Relaxed structures from a DFT study of interstitial C near the interface of SiO2 on the polar faces of 4H-SiC

They can include metastable forms and reference structures, such as a clean host or a free molecule. Learned potentials proposed many of the starting structures, and made any amorphous part.

A periodic cell (C92H8O63Si120), relaxed in r2SCAN:
283
Lattice="11.0972 0 0 -0.4268 11.089 0 -0.8096 0.6209 25.9901" pbc="T T T"
C 4.062 4.639 0.496
C 4.924 1.624 0.639
C 3.15 7.602 0.64
C 7.947 1.029 0.742
C 6.152 6.858 0.699
C 8.263 9.022 0.696
C 10.842 0.105 0.756
C 1.881 2.36 0.782
C 10.006 3.048 0.764
C 7.026 3.877 0.776
C 0.997 5.327 0.77
C 9.164 6.06 0.805
C 0.171 8.279 0.803
C 5.289 9.804 0.775
C 2.307 10.541 0.752
Si 3.623 2.897 1.222
Si 2.771 5.835 1.214
Si 6.583 2.166 1.348
Si 5.733 5.122 1.287
Si 4.866 8.073 1.329
Si 1.884 8.805 1.346
Si 7.019 10.311 1.27
Si 1.452 0.643 1.385
Si 0.6 3.561 1.392
Si 8.726 4.31 1.385
Si -0.239 6.575 1.432
Si 7.841 7.318 1.353
Si 9.971 9.493 1.371
Si 4.022 11.033 1.353
Si 9.625 1.357 1.486
C 6.587 2.145 3.234
C 3.617 2.894 3.158
C 5.726 5.107 3.193
C 2.761 5.84 3.15
C 7.869 7.316 3.234
C 4.872 8.066 3.215
C 1.897 8.797 3.233
C 7.026 10.306 3.189
C 4.027 11.029 3.235
C 1.461 0.657 3.262
C 9.597 1.385 3.322
C 0.613 3.608 3.261
C 8.731 4.35 3.257
C -0.234 6.57 3.286
C 9.992 9.517 3.254
Si 5.305 3.383 3.841
Si 2.342 4.12 3.825
Si 4.452 6.337 3.834
Si 6.584 8.567 3.836
Si 6.163 0.423 3.858
Si 3.18 1.173 3.852
Si 0.204 1.888 3.917
Si 8.292 2.627 3.886
Si 10.436 4.843 3.892
Si 7.433 5.589 3.852
Si 1.491 7.065 3.854
Si 9.574 7.801 3.888
Si 3.6 9.3 3.863
Si 0.611 10.018 3.882
Si 8.719 10.746 3.893
C 5.309 3.377 5.743
C 2.339 4.119 5.735
C 7.439 5.591 5.744
C 4.454 6.339 5.735
C 1.488 7.068 5.748
C 6.586 8.561 5.736
C 6.165 0.412 5.751
C 3.18 1.168 5.756
C 0.197 1.893 5.791
C 8.293 2.627 5.767
C 10.439 4.845 5.769
C 9.58 7.804 5.77
C 3.603 9.298 5.758
C 0.616 10.023 5.775
C 8.72 10.751 5.775
Si 1.478 0.664 6.401
Si 9.574 1.391 6.385
Si 6.582 2.133 6.377
Si 3.61 2.887 6.386
Si 0.636 3.624 6.382
Si 8.724 4.356 6.373
Si 5.728 5.106 6.364
Si 2.76 5.839 6.383
Si -0.221 6.575 6.373
Si 7.86 7.323 6.364
Si 4.882 8.063 6.374
Si 1.903 8.793 6.39
Si 10.005 9.528 6.4
Si 7.011 10.274 6.395
Si 4.032 11.021 6.389
C 8.728 4.354 8.25
C 5.726 5.108 8.246
C -0.216 6.579 8.249
C 7.859 7.329 8.239
C 1.476 0.667 8.291
C 9.575 1.389 8.258
C 6.58 2.124 8.26
C 3.611 2.882 8.285
C 0.641 3.625 8.259
C 2.757 5.839 8.28
C 4.885 8.062 8.268
C 1.904 8.794 8.28
C 10.008 9.533 8.283
C 7.012 10.277 8.287
C 4.032 11.018 8.286
Si 6.991 3.855 8.842
Si 9.159 6.111 8.831
Si 7.872 0.915 8.918
Si 4.881 1.649 8.94
Si 1.908 2.398 8.926
Si 10.036 3.104 8.853
Si 4.032 4.606 8.919
Si 1.05 5.344 8.913
Si 6.162 6.829 8.892
Si 3.186 7.564 8.918
Si 0.195 8.299 8.905
Si 8.294 9.043 8.907
Si 5.307 9.782 8.924
Si 2.329 10.52 8.917
Si -0.666 11.264 8.911
C 10.049 3.092 10.714
C 6.984 3.845 10.693
C 9.16 6.117 10.68
C 7.877 0.92 10.829
C 1.906 2.407 10.831
C 4.037 4.607 10.825
C 1.05 5.341 10.821
C 6.165 6.828 10.79
C 3.192 7.567 10.822
C 0.192 8.293 10.796
C 8.295 9.042 10.801
C 5.309 9.782 10.828
C 2.325 10.522 10.805
C -0.669 11.272 10.803
C 4.88 1.648 10.868
Si 8.731 4.352 11.111
Si 1.471 0.673 11.415
Si 5.77 5.09 11.396
Si -0.259 6.559 11.404
Si 7.88 7.297 11.397
Si 1.896 8.798 11.425
Si 10.012 9.54 11.405
Si 7.02 10.276 11.446
Si 9.586 1.423 11.459
Si 6.605 2.161 11.457
Si 3.601 2.898 11.501
Si 0.602 3.619 11.459
Si 2.764 5.843 11.454
Si 4.9 8.059 11.468
Si 4.02 10.996 11.482
C 8.738 4.335 12.835
C 1.476 0.674 13.272
C 5.815 5.077 13.276
C -0.286 6.531 13.307
C 7.9 7.268 13.294
C 1.878 8.795 13.301
C 10.016 9.556 13.275
C 7.021 10.276 13.333
C 9.584 1.45 13.439
C 6.619 2.173 13.392
C 0.564 3.622 13.41
C 2.784 5.859 13.356
C 4.918 8.054 13.411
C 4.018 10.978 13.402
C 3.584 2.916 13.46
Si 7.636 5.435 13.81
Si 8.355 2.876 13.894
Si 10.195 4.79 13.861
Si 4.554 6.298 13.926
Si 1.421 7.069 13.902
Si 9.595 7.813 13.86
Si 0.618 10.043 13.896
Si 8.728 10.775 13.941
Si 6.168 0.421 13.967
Si 3.163 1.144 13.968
Si 0.226 1.872 14.001
Si 5.346 3.41 13.97
Si 2.251 4.192 14.028
Si 6.661 8.524 13.973
Si 3.557 9.215 14.04
C 8.72 4.405 15.16
H 1.262 7.143 15.348
O 9.537 7.946 15.492
O 0.672 10.211 15.543
O 6.053 0.406 15.582
O 2.959 1.026 15.601
O 5.504 3.624 15.603
O 2.009 4.484 15.638
O 4.79 6.168 15.557
O 6.987 8.562 15.607
O 8.732 10.519 15.574
O 0.432 1.66 15.663
O 3.334 8.948 15.661
Si 8.484 9.008 16.144
Si 1.533 0.545 16.232
H 8.701 4.446 16.245
Si 5.184 4.919 16.526
Si 6.225 0.723 17.141
H 10.4 1.732 17.095
Si 2.397 5.139 17.072
O 2.439 6.755 17.091
Si 3.083 8.248 17.12
O 7.445 1.767 17.295
O 3.875 4.583 17.413
O 4.888 1.424 17.741
O 6.277 5.29 17.652
O 8.752 8.958 17.712
O 4.542 8.174 17.802
O 1.221 11.5 17.833
O 10.003 1.496 17.946
O 6.094 10.387 17.867
O 2.093 9.105 18.073
O 1.462 4.554 18.247
Si 8.598 2.135 18.367
O 8.717 3.758 18.479
Si 5.584 9.059 18.65
O 8.946 6.467 18.67
Si 8.395 7.972 18.939
Si 1.48 10.325 18.948
Si 4.56 2.206 19.125
O 6.783 8.057 19.063
O 2.997 2.591 19.219
Si 5.89 5.032 19.248
O 5.497 3.474 19.382
Si 8.708 5.058 19.45
Si 1.875 3.688 19.567
H 4.845 5.925 19.736
O 0.07 10.011 19.662
O 8.143 1.448 19.764
O 4.863 9.563 19.992
O 0.532 2.95 20.093
O 7.242 5.21 20.123
O 2.509 10.669 20.174
O 4.963 1.172 20.293
O 9.072 8.549 20.275
O 9.82 4.839 20.592
O 2.431 4.692 20.736
Si 4.06 10.773 20.677
Si 10.091 9.677 20.82
Si -0.479 3.567 21.211
Si 8.669 1.161 21.26
O 9.226 10.959 21.294
O 9.562 2.451 21.688
O 0.998 6.693 21.715
Si 1.692 5.261 22.073
O -0.239 9.027 22.096
O 7.356 0.949 22.209
O 4.518 10.688 22.232
O 0.491 4.177 22.361
Si 0.154 7.609 22.741
Si 5.623 11.553 23.065
O 9.888 6.798 23.161
O 2.735 5.605 23.265
O 5.231 1.621 23.812
O 8.698 4.436 24.061
O 1.087 7.818 24.071
O 3.998 3.689 24.219
O 9.73 2.031 24.304
O 5.118 5.959 24.333
O 3.894 8.119 24.284
O 6.634 8.271 24.261
O 2.314 10.039 24.318
O 8.691 10.375 24.33
O 6.148 10.686 24.314
O -0.02 11.244 24.326
O 2.64 1.514 24.352
Si 9.445 5.866 24.403
Si 3.662 5.199 24.544
Si 4.059 2.196 24.742
O 0.848 4.934 24.752
Si 5.31 7.495 24.822
Si 2.395 8.495 24.773
Si 7.291 9.681 24.832
Si 1.481 11.278 24.897
Si 9.614 11.628 24.88
Si 8.75 3.109 25.029
O 7.416 2.126 25.333
C -0.022 5.567 25.341
O 8.461 6.766 25.338
H 0.992 2.968 25.679
H 6.241 4.489 25.672
H -0.657 8.854 25.697
H 4.448 10.432 25.672

A periodic cell (C92H8O63Si120), relaxed in r2SCAN:
283
Lattice="11.0972 0 0 -0.4268 11.089 0 -0.8096 0.6209 25.9901" pbc="T T T"
C 4.928 1.673 0.642
C 3.167 7.606 0.626
C 7.971 1.027 0.738
C 0.931 5.277 0.739
C 6.174 6.816 0.664
C 8.278 9.03 0.695
C 10.865 0.106 0.766
C 1.904 2.376 0.789
C 10.032 3.035 0.796
C 7.089 3.869 0.769
C 4.111 4.596 0.809
C 9.185 6.065 0.806
C 0.19 8.28 0.799
C 5.31 9.803 0.773
C 2.332 10.55 0.753
Si 2.695 5.818 1.133
Si 6.612 2.171 1.343
Si 7.861 7.315 1.342
Si 4.879 8.057 1.312
Si 1.905 8.806 1.342
Si 7.037 10.314 1.275
Si 4.043 11.041 1.35
Si 1.472 0.648 1.385
Si 3.611 2.86 1.359
Si 0.609 3.564 1.401
Si 8.774 4.309 1.393
Si 5.837 5.089 1.351
Si -0.229 6.58 1.442
Si 9.99 9.494 1.374
Si 9.642 1.353 1.5
C 6.605 2.146 3.234
C 3.627 2.878 3.233
C 5.757 5.106 3.23
C 2.734 5.855 3.16
C 7.88 7.315 3.228
C 4.887 8.058 3.202
C 1.909 8.801 3.232
C 7.039 10.305 3.193
C 4.044 11.032 3.235
C 1.478 0.66 3.266
C 9.611 1.38 3.335
C 0.628 3.602 3.276
C 8.748 4.352 3.267
C -0.222 6.57 3.294
C 10.005 9.516 3.257
Si 2.342 4.136 3.845
Si 4.444 6.333 3.824
Si 6.595 8.562 3.833
Si 6.179 0.423 3.862
Si 3.19 1.157 3.885
Si 0.22 1.888 3.928
Si 8.31 2.627 3.893
Si 5.328 3.378 3.867
Si 10.455 4.84 3.9
Si 7.458 5.594 3.873
Si 1.498 7.071 3.868
Si 9.585 7.801 3.89
Si 3.615 9.296 3.855
Si 0.624 10.019 3.882
Si 8.732 10.744 3.9
C 4.461 6.338 5.733
C 6.595 8.56 5.735
C 6.176 0.413 5.756
C 3.19 1.16 5.778
C 0.208 1.891 5.801
C 8.305 2.628 5.774
C 5.324 3.375 5.76
C 2.348 4.121 5.752
C 10.45 4.846 5.778
C 7.456 5.594 5.759
C 1.492 7.076 5.762
C 9.587 7.805 5.773
C 3.614 9.297 5.755
C 0.625 10.025 5.777
C 8.729 10.75 5.781
Si 1.485 0.661 6.413
Si 9.585 1.39 6.391
Si 6.595 2.132 6.387
Si 3.619 2.887 6.396
Si 0.646 3.624 6.391
Si 8.737 4.357 6.382
Si 5.739 5.11 6.369
Si 2.767 5.844 6.388
Si -0.214 6.578 6.38
Si 7.871 7.326 6.371
Si 4.891 8.061 6.373
Si 1.912 8.796 6.394
Si 10.015 9.527 6.404
Si 7.021 10.272 6.398
Si 4.045 11.016 6.397
C 7.867 7.332 8.247
C 1.483 0.666 8.3
C 9.582 1.388 8.264
C 6.589 2.123 8.268
C 3.62 2.881 8.292
C 0.647 3.625 8.266
C 8.736 4.355 8.258
C 5.734 5.111 8.251
C 2.764 5.842 8.286
C -0.211 6.581 8.255
C 4.893 8.063 8.269
C 1.912 8.798 8.284
C 10.016 9.533 8.288
C 7.02 10.277 8.292
C 4.042 11.015 8.293
Si 6.997 3.856 8.847
Si 9.166 6.113 8.838
Si 7.88 0.914 8.924
Si 4.89 1.647 8.945
Si 1.915 2.398 8.929
Si 10.042 3.103 8.858
Si 4.04 4.607 8.921
Si 1.056 5.346 8.914
Si 6.169 6.83 8.898
Si 3.195 7.568 8.919
Si 0.203 8.3 8.909
Si 8.302 9.044 8.913
Si 5.315 9.781 8.93
Si 2.338 10.521 8.924
Si -0.66 11.263 8.917
C 10.05 3.092 10.716
C 6.987 3.847 10.698
C 9.163 6.118 10.686
C 7.882 0.92 10.835
C 1.911 2.406 10.832
C 4.044 4.607 10.824
C 1.053 5.343 10.82
C 6.169 6.829 10.797
C 3.198 7.573 10.82
C 0.198 8.295 10.8
C 8.3 9.043 10.808
C 5.314 9.782 10.835
C 2.332 10.524 10.812
C -0.665 11.272 10.809
C 4.887 1.645 10.872
Si 8.734 4.353 11.114
Si 1.476 0.674 11.418
Si 5.774 5.091 11.401
Si 2.77 5.848 11.441
Si -0.255 6.56 11.407
Si 7.885 7.298 11.404
Si 1.902 8.8 11.429
Si 10.017 9.541 11.41
Si 9.59 1.424 11.463
Si 6.609 2.162 11.463
Si 3.608 2.895 11.495
Si 0.603 3.618 11.451
Si 4.904 8.061 11.475
Si 7.024 10.277 11.453
Si 4.026 10.995 11.492
C 8.739 4.337 12.839
C 1.479 0.674 13.275
C 5.817 5.08 13.285
C 2.79 5.864 13.33
C -0.284 6.532 13.311
C 7.903 7.27 13.303
C 1.881 8.795 13.305
C 10.018 9.556 13.281
C 7.024 10.277 13.341
C 9.586 1.451 13.442
C 6.62 2.176 13.4
C 3.589 2.913 13.448
C 0.565 3.62 13.393
C 4.919 8.055 13.421
C 4.021 10.977 13.418
Si 7.639 5.436 13.816
Si 8.358 2.877 13.898
Si 10.2 4.789 13.859
Si 4.549 6.298 13.927
Si 1.427 7.066 13.894
Si 9.598 7.814 13.87
Si 0.62 10.043 13.898
Si 8.731 10.777 13.945
Si 6.173 0.425 13.978
Si 3.163 1.146 13.972
Si 0.229 1.874 13.997
Si 5.345 3.413 13.974
Si 2.259 4.192 13.977
Si 6.662 8.526 13.98
Si 3.555 9.212 14.056
C 8.727 4.404 15.163
H 1.28 7.134 15.341
O 9.535 7.951 15.503
O 0.671 10.212 15.545
O 6.075 0.421 15.595
O 2.954 1.031 15.605
O 5.477 3.628 15.61
O 2.023 4.503 15.567
O 4.751 6.165 15.563
O 6.983 8.568 15.615
O 8.733 10.523 15.579
O 0.429 1.663 15.661
O 3.318 8.93 15.678
Si 1.527 0.546 16.233
H 8.712 4.446 16.249
Si 8.48 9.014 16.151
Si 5.137 4.916 16.535
Si 2.346 5.128 17.016
H 10.376 1.744 17.074
O 2.391 6.744 17.121
Si 3.044 8.24 17.141
Si 6.208 0.752 17.155
O 7.43 1.788 17.341
O 3.817 4.583 17.413
O 4.866 1.48 17.71
O 6.227 5.289 17.664
O 8.732 8.98 17.722
O 4.495 8.188 17.846
O 1.202 11.497 17.836
O 9.996 1.53 17.939
O 6.035 10.417 17.9
O 1.315 4.416 18.035
O 2.048 9.1 18.088
Si 8.603 2.181 18.381
O 8.726 3.806 18.472
O 8.917 6.51 18.714
Si 5.541 9.081 18.683
Si 8.364 8.015 18.962
Si 1.455 10.33 18.963
Si 4.495 2.232 19.099
O 6.752 8.084 19.073
O 2.915 2.556 19.167
Si 5.847 5.057 19.264
O 5.385 3.521 19.415
Si 1.754 3.644 19.395
Si 8.685 5.087 19.467
O 0.046 10.037 19.689
O 8.176 1.542 19.807
H 4.837 5.987 19.756
O 4.849 9.581 20.045
O 0.462 2.953 20.081
O 7.211 5.197 20.128
O 2.49 10.674 20.187
O 4.925 1.197 20.256
O 9.021 8.62 20.296
O 2.294 4.818 20.382
O 9.799 4.876 20.614
Si 4.04 10.809 20.695
Si 10.06 9.726 20.849
Si -0.473 3.625 21.237
Si 8.684 1.24 21.305
O 9.225 11.028 21.325
O 0.947 6.808 21.56
O 9.586 2.517 21.767
Si 1.699 5.388 21.763
O -0.296 9.069 22.135
O 7.356 1.039 22.236
O 0.584 4.295 22.307
O 4.505 10.796 22.253
O 2.974 5.676 22.698
Si 0.168 7.641 22.711
Si 6.051 0.553 23.093
O 9.966 6.772 23.186
O 5.256 1.73 23.85
Si 3.817 5.37 24.023
O 1.196 7.821 23.957
O 8.825 4.455 24.103
O 5.326 6.012 24.067
O 3.913 3.783 24.151
O 9.821 2.057 24.335
O 3.942 8.078 24.265
O 6.687 8.33 24.251
O 2.382 10.048 24.334
O 8.704 10.428 24.328
O 6.15 10.738 24.317
O 0.02 11.225 24.338
O 2.659 1.538 24.352
Si 9.562 5.885 24.469
Si 4.041 2.3 24.735
Si 5.392 7.492 24.771
Si 2.44 8.485 24.755
Si 7.307 9.742 24.832
Si 1.527 11.281 24.898
Si 9.661 11.643 24.892
Si 8.824 3.123 25.057
O 7.488 2.118 25.334
O -0.149 5.669 25.306
O 8.501 6.764 25.34
C 2.816 5.653 25.546
H 1.057 3.021 25.682
H 6.283 4.515 25.663
H -0.645 8.852 25.693
H 4.473 10.444 25.67

A periodic cell (C92H8O63Si120, charge +1, net moment 1 μB), relaxed in r2SCAN:
283
Lattice="11.0972 0 0 -0.4268 11.089 0 -0.8096 0.6209 25.9901" pbc="T T T"
C 4.055 4.639 0.531
C 4.92 1.627 0.645
C 10.831 0.123 0.743
C 9.987 3.073 0.722
C 6.136 6.861 0.697
C 3.145 7.613 0.654
C 8.258 9.03 0.691
C 2.3 10.548 0.743
C 7.931 1.032 0.757
C 1.88 2.374 0.75
C 7.016 3.884 0.781
C 1.066 5.373 0.814
C 9.174 6.055 0.789
C 0.17 8.291 0.798
C 5.283 9.813 0.775
Si 3.626 2.894 1.244
Si 5.736 5.129 1.31
Si 2.837 5.876 1.302
Si 7.835 7.327 1.338
Si 4.865 8.09 1.339
Si 7.011 10.316 1.28
Si 1.446 0.647 1.374
Si 6.573 2.172 1.367
Si 0.578 3.524 1.386
Si 8.716 4.317 1.385
Si -0.259 6.608 1.441
Si 1.881 8.82 1.36
Si 9.963 9.51 1.37
Si 4.016 11.038 1.359
Si 9.615 1.367 1.479
C 6.584 2.156 3.244
C 3.615 2.901 3.165
C 0.615 3.627 3.24
C 5.729 5.117 3.206
C 2.781 5.858 3.193
C 7.874 7.321 3.221
C 4.875 8.078 3.221
C 1.898 8.811 3.238
C 9.992 9.53 3.249
C 7.026 10.315 3.191
C 4.025 11.037 3.237
C 1.461 0.672 3.251
C 9.597 1.402 3.312
C 8.732 4.362 3.251
C -0.224 6.579 3.281
Si 2.349 4.13 3.839
Si 6.59 8.577 3.842
Si 6.161 0.432 3.868
Si 3.18 1.179 3.862
Si 0.204 1.896 3.917
Si 8.29 2.639 3.893
Si 5.306 3.392 3.858
Si 10.434 4.855 3.894
Si 7.437 5.6 3.861
Si 4.47 6.354 3.867
Si 1.497 7.084 3.873
Si 9.574 7.816 3.89
Si 3.603 9.312 3.876
Si 0.611 10.032 3.886
Si 8.719 10.76 3.896
C 2.34 4.128 5.739
C 7.444 5.601 5.747
C 6.591 8.57 5.737
C 6.166 0.421 5.755
C 3.181 1.177 5.759
C 0.199 1.907 5.786
C 8.295 2.638 5.768
C 5.31 3.387 5.751
C 10.442 4.855 5.765
C 4.462 6.351 5.752
C 1.49 7.079 5.756
C 9.583 7.814 5.767
C 3.606 9.307 5.765
C 0.618 10.036 5.774
C 8.723 10.764 5.773
Si 1.48 0.675 6.41
Si 9.576 1.403 6.392
Si 6.583 2.142 6.387
Si 3.611 2.895 6.399
Si 0.637 3.635 6.391
Si 8.727 4.366 6.381
Si 5.734 5.115 6.38
Si 2.763 5.85 6.396
Si -0.219 6.585 6.382
Si 7.864 7.333 6.373
Si 4.887 8.076 6.389
Si 1.905 8.806 6.401
Si 10.008 9.539 6.405
Si 7.014 10.284 6.402
Si 4.035 11.03 6.401
C 7.863 7.338 8.243
C 1.478 0.678 8.294
C 9.578 1.398 8.26
C 6.583 2.133 8.265
C 3.613 2.892 8.291
C 0.643 3.635 8.263
C 8.732 4.363 8.253
C 5.73 5.117 8.255
C 2.76 5.848 8.287
C -0.214 6.588 8.252
C 4.889 8.072 8.276
C 1.906 8.804 8.285
C 10.011 9.542 8.285
C 7.016 10.286 8.29
C 4.035 11.028 8.292
Si 9.162 6.12 8.84
Si 7.875 0.924 8.926
Si 1.91 2.408 8.936
Si 10.039 3.112 8.863
Si 6.995 3.863 8.852
Si 4.035 4.614 8.931
Si 1.053 5.353 8.923
Si 6.166 6.838 8.903
Si 3.19 7.574 8.929
Si 0.197 8.308 8.913
Si 8.297 9.052 8.915
Si 5.31 9.792 8.934
Si 2.331 10.53 8.926
Si -0.664 11.273 8.918
Si 4.884 1.658 8.95
C 10.052 3.1 10.721
C 6.987 3.853 10.7
C 9.163 6.124 10.686
C 7.88 0.928 10.834
C 1.909 2.415 10.838
C 4.04 4.615 10.833
C 1.053 5.349 10.829
C 6.168 6.835 10.797
C 3.194 7.575 10.831
C 0.194 8.301 10.8
C 8.298 9.05 10.806
C 5.312 9.79 10.835
C 2.327 10.53 10.811
C -0.667 11.28 10.808
C 4.883 1.656 10.875
Si 8.734 4.359 11.121
Si 1.473 0.681 11.424
Si 5.774 5.098 11.406
Si -0.256 6.567 11.413
Si 7.884 7.304 11.406
Si 1.898 8.805 11.434
Si 10.015 9.549 11.413
Si 9.588 1.431 11.469
Si 6.608 2.168 11.467
Si 3.604 2.906 11.512
Si 0.605 3.627 11.471
Si 2.767 5.85 11.468
Si 4.904 8.066 11.478
Si 7.023 10.284 11.455
Si 4.022 11.004 11.49
C 8.742 4.342 12.844
C 1.478 0.682 13.28
C 5.818 5.084 13.285
C -0.282 6.538 13.313
C 7.904 7.275 13.301
C 1.881 8.801 13.307
C 10.019 9.563 13.281
C 7.025 10.282 13.341
C 9.587 1.457 13.446
C 6.622 2.178 13.4
C 0.568 3.63 13.422
C 2.787 5.865 13.371
C 4.922 8.06 13.418
C 4.02 10.985 13.407
C 3.587 2.924 13.47
Si 7.639 5.442 13.818
Si 8.358 2.883 13.903
Si 10.198 4.798 13.871
Si 4.558 6.304 13.939
Si 1.423 7.077 13.912
Si 9.599 7.819 13.867
Si 0.621 10.05 13.903
Si 8.732 10.782 13.949
Si 6.169 0.426 13.973
Si 3.166 1.151 13.975
Si 0.228 1.879 14.01
Si 5.35 3.416 13.979
Si 2.253 4.198 14.048
Si 6.665 8.53 13.982
Si 3.56 9.222 14.045
C 8.722 4.412 15.168
H 1.261 7.151 15.359
O 9.543 7.952 15.498
O 0.676 10.217 15.55
O 6.045 0.405 15.588
O 2.964 1.034 15.608
O 5.511 3.627 15.612
O 4.799 6.171 15.569
O 6.992 8.567 15.615
O 8.736 10.524 15.583
O 0.433 1.666 15.672
O 2.012 4.481 15.664
O 3.339 8.951 15.665
Si 8.49 9.012 16.15
Si 1.537 0.552 16.235
H 8.702 4.454 16.254
Si 5.195 4.92 16.536
Si 6.226 0.722 17.145
H 10.407 1.72 17.113
Si 2.411 5.141 17.095
O 2.447 6.755 17.1
Si 3.09 8.248 17.121
O 7.447 1.769 17.287
O 3.89 4.583 17.43
O 6.289 5.286 17.666
O 8.76 8.952 17.719
O 4.894 1.424 17.76
O 4.548 8.172 17.804
O 1.225 11.51 17.838
O 6.102 10.388 17.874
O 10.005 1.486 17.962
O 2.098 9.107 18.073
O 1.498 4.578 18.306
Si 8.595 2.124 18.365
O 8.724 3.744 18.505
Si 5.592 9.055 18.649
O 8.959 6.454 18.681
Si 8.401 7.959 18.937
Si 1.483 10.326 18.94
Si 4.58 2.203 19.147
O 6.791 8.051 19.068
O 3.021 2.602 19.266
Si 5.901 5.028 19.259
O 5.521 3.467 19.407
Si 8.714 5.049 19.464
Si 1.897 3.692 19.611
O 0.071 10.009 19.657
O 8.122 1.423 19.753
H 4.851 5.914 19.752
O 4.868 9.554 19.995
O 0.548 2.945 20.119
O 7.251 5.214 20.142
O 2.506 10.667 20.172
O 4.974 1.161 20.313
O 9.085 8.526 20.279
O 9.82 4.822 20.622
Si 4.056 10.76 20.671
O 2.425 4.667 20.836
Si 10.09 9.671 20.804
Si 8.646 1.131 21.244
Si -0.494 3.529 21.217
O 9.213 10.939 21.29
O 9.538 2.421 21.68
O 0.946 6.639 21.785
Si 1.63 5.205 22.143
O -0.231 9.032 22.092
O 7.343 0.917 22.206
O 4.49 10.661 22.236
O 0.444 4.109 22.423
Si 0.08 7.605 22.74
Si 5.603 11.528 23.049
O 9.725 6.851 23.053
O 2.504 5.497 23.488
O 5.227 1.604 23.803
O 8.418 4.42 24.001
O 0.982 7.777 24.117
O 4.046 3.691 24.246
Si 9.204 5.832 24.175
O 9.662 2.064 24.291
O 5.059 5.978 24.312
O 3.838 8.12 24.282
O 6.633 8.242 24.288
O 2.222 10.007 24.298
O 8.675 10.391 24.328
O 6.121 10.656 24.302
O -0.043 11.319 24.312
O 2.653 1.507 24.352
O -0.352 5.209 24.601
Si 3.648 5.178 24.605
Si 4.074 2.186 24.745
Si 5.264 7.51 24.82
Si 2.33 8.474 24.777
Si 7.279 9.682 24.829
Si 1.459 11.286 24.885
Si 9.584 11.661 24.864
Si 8.649 3.112 25.004
O 7.351 2.12 25.343
O 8.598 6.756 25.334
C 0.408 5.594 25.505
H 1.003 2.969 25.644
H 6.217 4.494 25.676
H -0.658 8.87 25.693
H 4.443 10.437 25.671
